Relaxed crystal structures

K2VF5 (P4/mmm), relaxed in r2SCAN+U:
{"group": "P4/mmm", "cell": {"a": 5.901, "c": 3.949}, "sites": [["K", "2e", 0, 0.5, 0.5], ["V", "1a", 0, 0, 0], ["F", "1b", 0, 0, 0.5], ["F", "4j", 0.2284, 0.2284, 0]]}

LiV2F6 (R3), relaxed in r2SCAN+U:
{"group": "R3", "cell": {"a": 5.11, "c": 13.89}, "sites": [["Li", "3a", 0, 0, 0.3], ["V", "3a", 0, 0, 0.0009], ["V", "3a", 0, 0, 0.5022], ["F", "9b", 0.0526, 0.3576, 0.0789], ["F", "9b", -0.0209, -0.3419, -0.0832]]}
